Relaxed surfaces of BP3O6N2 (P1)

Miller indices refer to the conventional cell with roughly a = 4.5 Å, b = 4.5 Å, c = 6.8 Å, alpha = 90.0°, beta = 90.0°, gamma = 90.0°. A slab's termination, or an adsorbate's site, needn't be the most stable one. Unless it was free, the lattice is the bulk crystal's, which may come from another functional.

A (11-2) slab (5 B, 10 N, 30 O and 15 P atoms), relaxed in r2SCAN with the first 24 atoms held:
60
Lattice="6.3547 0 0 0.0053 9.5095 0 0 0 25.1376" pbc="T T F"
P 4.689 9.385 10.531
B 3.212 2.185 10.582
P 3.237 6.99 10.635
P 4.744 4.542 10.683
O 4.392 1.35 10.86
O 3.572 3.575 10.885
N 3.452 8.512 10.894
N 4.41 6.031 10.97
O 2.025 1.86 11.39
O 1.93 6.526 11.429
O 5.957 8.977 11.408
O 6.011 4.144 11.463
P 1.503 2.08 12.816
B 0.031 4.389 12.867
P 0.056 9.194 12.92
P 1.564 6.746 12.968
O 1.212 3.555 13.145
N 0.266 1.207 13.179
O 0.392 5.78 13.17
N 1.23 8.236 13.255
O 2.771 1.671 13.693
O 5.199 4.065 13.675
O 2.83 6.349 13.748
O 5.104 8.731 13.714
O 2.047 7.061 6.73
O 2.105 1.756 6.8
P 1.776 2.173 8.146
P 1.594 7.174 8.096
N 1.337 3.745 8.308
P 0.276 4.756 8.614
N 0.307 6.286 8.588
O 1.238 8.647 8.565
B 0.254 0.053 8.772
O 0.497 1.381 8.761
O 2.772 6.761 9.14
O 5.305 9.171 9.121
O 2.908 1.98 9.192
O 5.231 4.257 9.164
P 4.676 4.316 15.1
P 3.195 1.906 15.224
B 3.182 6.581 15.161
P 4.661 8.947 15.238
O 4.422 5.79 15.401
O 3.488 8.002 15.406
N 4.366 0.924 15.541
N 3.456 3.43 15.473
O 1.847 1.548 15.96
O 5.932 3.867 16.018
O 2.051 6.234 15.952
O 5.852 8.377 16.069
B 0.341 8.798 17.081
P 0.394 4.174 17.319
O 0.275 0.591 17.511
P 1.811 6.493 17.499
P 1.561 1.506 17.588
O 1.273 7.989 17.605
N 0.443 5.625 17.745
N 1.005 2.965 17.984
O 2.722 1.042 18.318
O 2.982 6.281 18.331

A (11-2) slab (5 B, 10 N, 30 O and 15 P atoms), relaxed in r2SCAN with the first 24 atoms held:
60
Lattice="6.3547 0 0 0.0053 9.5095 0 0 0 24.6445" pbc="T T F"
P 4.689 9.385 10.531
B 3.212 2.185 10.582
P 3.237 6.99 10.635
P 4.744 4.542 10.683
O 4.392 1.35 10.86
O 3.572 3.575 10.885
N 3.452 8.512 10.894
N 4.41 6.031 10.97
O 2.025 1.86 11.39
O 1.93 6.526 11.429
O 5.957 8.977 11.408
O 6.011 4.144 11.463
P 1.503 2.08 12.816
B 0.031 4.389 12.867
P 0.056 9.194 12.92
P 1.564 6.746 12.968
O 1.212 3.555 13.145
N 0.266 1.207 13.179
O 0.392 5.78 13.17
N 1.23 8.236 13.255
O 2.771 1.671 13.693
O 5.199 4.065 13.675
O 2.83 6.349 13.748
O 5.104 8.731 13.714
O 5.731 4.712 6.763
O 1.821 7.315 6.836
O 0.24 0.518 7.235
O 1.358 1.397 7.168
P 6.281 4.729 8.134
P 1.489 7.254 8.263
N 1.148 3.729 8.372
P 1.444 2.218 8.589
N 0.284 6.222 8.587
B 0.153 0.113 8.676
O 1.152 8.598 8.969
O 2.738 6.73 9.145
O 5.183 9.194 9.081
O 2.855 2.022 9.163
O 5.124 4.275 9.174
O 0.442 1.367 9.387
P 4.691 4.311 15.092
B 3.182 6.568 15.147
P 3.181 1.903 15.221
P 4.652 8.94 15.221
O 4.424 5.782 15.414
O 3.486 7.986 15.413
N 3.487 3.418 15.503
N 4.337 0.904 15.568
O 1.842 1.574 15.977
O 5.979 3.895 15.998
O 2.066 6.211 15.977
O 5.838 8.369 16.07
B 0.321 8.836 17.06
P 0.379 4.181 17.338
O 0.224 0.622 17.487
P 1.852 6.517 17.544
O 1.27 8.036 17.602
P 1.604 1.484 17.666
N 0.443 5.636 17.79
N 0.987 2.974 18.032

A (010) slab (3 B, 6 N, 18 O and 9 P atoms), relaxed in r2SCAN with the first 14 atoms held:
36
Lattice="4.4941 0 0 -0.1699 6.8464 0 0 0 27.1223" pbc="T T F"
O 1.592 2.378 11.327
O 0.361 5.904 11.308
O 3.247 4.142 11.826
P 2.146 3.237 12.548
P -0.097 5.035 12.484
N 1.016 4.145 13.102
N 2.872 2.294 13.555
O 3.702 5.832 13.603
O 1.038 0.564 14.16
P 2.24 1.383 14.649
B 4.271 6.601 14.725
O 3.337 0.532 15.312
O 1.589 2.255 15.815
O 0.358 5.781 15.795
O 0.435 6.134 6.881
O 3.173 4.329 7.372
P -0.075 5.291 7.941
P 2.231 3.581 8.343
N 0.846 4.128 8.607
N 2.833 2.343 9.012
O 3.676 5.905 9.166
O 1.002 0.677 9.675
P 2.193 1.468 10.199
B 4.249 6.694 10.264
O 3.314 0.646 10.825
O 3.229 4.007 16.36
P -0.101 4.898 16.981
P 2.138 3.074 17.129
N 0.998 4.019 17.598
O 3.712 5.793 18.04
N 2.813 2.098 18.092
O 1.237 0.194 18.802
B 4.244 6.762 18.925
P 2.251 1.334 19.411
O 3.524 0.459 19.793
O 1.662 2.079 20.505

A (100) slab (3 B, 6 N, 18 O and 9 P atoms), relaxed in r2SCAN with the first 14 atoms held:
36
Lattice="4.4894 0 0 0.1871 6.846 0 0 0 27.1231" pbc="T T F"
O 1.66 2.733 11.313
O 0.753 6.247 11.318
O 3.389 1.006 11.812
B 4.49 0.222 12.401
P 2.292 1.851 12.485
O 1.092 1.026 12.963
O 4.089 6.301 13.511
N 2.933 2.751 13.576
O 1.207 4.58 14.106
P 2.404 3.702 14.683
P 4.555 5.499 14.734
N 3.436 4.634 15.387
O 1.657 2.844 15.805
O 0.75 6.359 15.81
O 1.701 2.565 6.656
O 3.576 0.938 7.341
P 2.303 1.815 7.736
B 4.464 0.394 8.214
O 1.292 0.672 8.353
N 2.892 2.586 9.033
O 4.104 6.251 9.065
O 1.215 4.482 9.604
P 2.417 3.551 10.11
P 4.568 5.365 10.24
N 3.441 4.49 10.862
O 3.376 1.129 16.294
B 4.468 0.31 16.872
P 2.247 1.926 16.941
O 1.061 1.128 17.448
O 4.057 6.379 17.941
N 2.878 2.769 18.147
O 1.065 4.541 18.594
P 2.495 4.068 18.847
P 4.577 5.778 19.277
N 3.363 4.866 19.811
O 0.838 6.592 20.207

A (-111) slab (4 B, 8 N, 24 O and 12 P atoms), relaxed in r2SCAN with the first 19 atoms held:
48
Lattice="6.3499 0 0 -2.919 7.5403 0 0 0 25.9889" pbc="T T F"
P 1.762 5.431 10.525
O 5.141 0.867 11.184
B 3.403 7.524 11.177
O 3.597 2.823 11.273
N -0.251 3.082 11.922
P 4.857 2.15 11.986
N 1.418 5.151 12.018
P 0.174 4.412 12.599
O -1.064 5.413 12.638
O -2.59 7.301 12.588
O 2.769 0.102 13.323
O 4.333 1.883 13.401
P -1.41 6.765 13.409
B 3.15 1.317 14.061
O 1.97 2.201 14.068
O 0.425 4.157 14.156
N 2.927 4.416 14.805
P 1.686 3.484 14.87
N -1.754 6.485 14.902
O 5.099 3.043 6.495
P -1.021 3.675 7.77
O -0.088 4.932 7.783
O -1.114 7.016 8.349
O 0.296 1.565 8.353
B -0.226 6.044 8.634
P 1.434 0.918 9.043
N 2.821 1.703 9.022
N 4.561 3.735 9.111
P 3.287 2.991 9.698
O 2.104 4.103 9.726
O 0.611 6.115 9.727
O 3.011 6.3 10.436
O 1.136 0.524 10.528
O 3.493 1.075 15.45
P 3.389 5.723 15.553
O 2.12 6.711 15.604
O -0.451 1.403 16.206
P 4.61 0.511 16.336
O 1.073 3.185 16.265
B -0.209 2.714 16.568
O -1.182 3.467 17.085
O 3.668 5.45 17.064
N 4.165 0.364 17.806
N -0.195 5.714 17.766
P -1.486 4.782 17.985
P -0.113 7.204 18.219
O 1.764 0.425 18.894
O 4.341 4.433 19.284

A (10-1) slab (3 B, 6 N, 18 O and 9 P atoms), relaxed in r2SCAN with the first 14 atoms held:
36
Lattice="4.4894 0 0 0.1838 8.2821 0 0 0 24.8697" pbc="T T F"
O 4.093 8.214 10.534
O 1.663 4.023 10.622
O 3.393 2.844 11.978
O 1.21 7.091 11.967
P 4.558 8.203 11.996
P 2.296 3.919 12.085
O 0.57 1.228 12.433
N 2.937 5.267 12.514
B 4.493 2.504 12.898
O 1.095 3.485 12.934
P 2.407 6.666 12.928
N 3.439 7.831 13.013
O 3.905 2.463 14.247
O 1.66 6.554 14.336
O 4.03 5.846 6.796
O 1.176 4.582 8.249
P 4.482 5.717 8.169
O 3.292 0.265 8.315
P 2.375 1.389 8.717
N 2.897 2.801 8.701
O 0.762 6.978 8.764
O 0.97 1.031 9.079
P 2.351 4.263 9.215
B 4.656 8.148 9.207
N 3.468 5.309 9.34
O 1.108 1.421 15.64
P 4.378 2.376 15.729
O 3.197 5.324 15.877
P 2.219 6.565 15.887
O 0.534 3.814 16.026
B 4.518 5.057 16.17
N 2.87 7.846 16.336
O 0.895 6.068 16.547
N 3.282 2.108 16.751
P 2.15 1 16.921
O 1.402 0.963 18.165

A (01-1) slab (3 B, 6 N, 18 O and 9 P atoms), relaxed in r2SCAN with the first 14 atoms held:
36
Lattice="4.4941 0 0 -0.1665 8.2891 0 0 0 24.837" pbc="T T F"
O 1.596 1.509 10.527
O 3.709 5.714 10.604
O 3.251 2.722 11.902
O 0.875 6.739 11.927
P 2.149 1.57 12.019
B 4.277 5.753 11.964
N 2.876 0.232 12.355
O 0.364 4.484 12.419
P 2.077 7.163 12.782
P 4.4 3.116 12.938
O 3.174 6.089 12.878
N 1.019 2.033 12.976
O 1.426 7.265 14.233
O 3.705 3.181 14.31
O 1.506 4.249 6.702
P 2.036 4.183 8.054
O 3.264 5.291 8.185
O 0.829 1.019 8.323
N 2.781 2.792 8.506
B 4.46 0.004 8.696
O 0.322 7.055 8.81
O 3.137 0.268 8.986
P 2.154 1.507 8.99
P -0.109 5.565 9.214
N 1.086 4.603 9.3
O 3.243 0.192 15.574
B 4.224 3.107 15.664
P 1.908 7.461 15.733
O 0.692 4.293 15.828
O 0.36 1.951 16.083
P 2.112 4.632 16.153
N 2.635 6.045 16.153
O 3.019 3.486 16.514
N 0.778 7.82 16.692
P 4.307 0.634 16.783
O 3.608 0.837 18.038
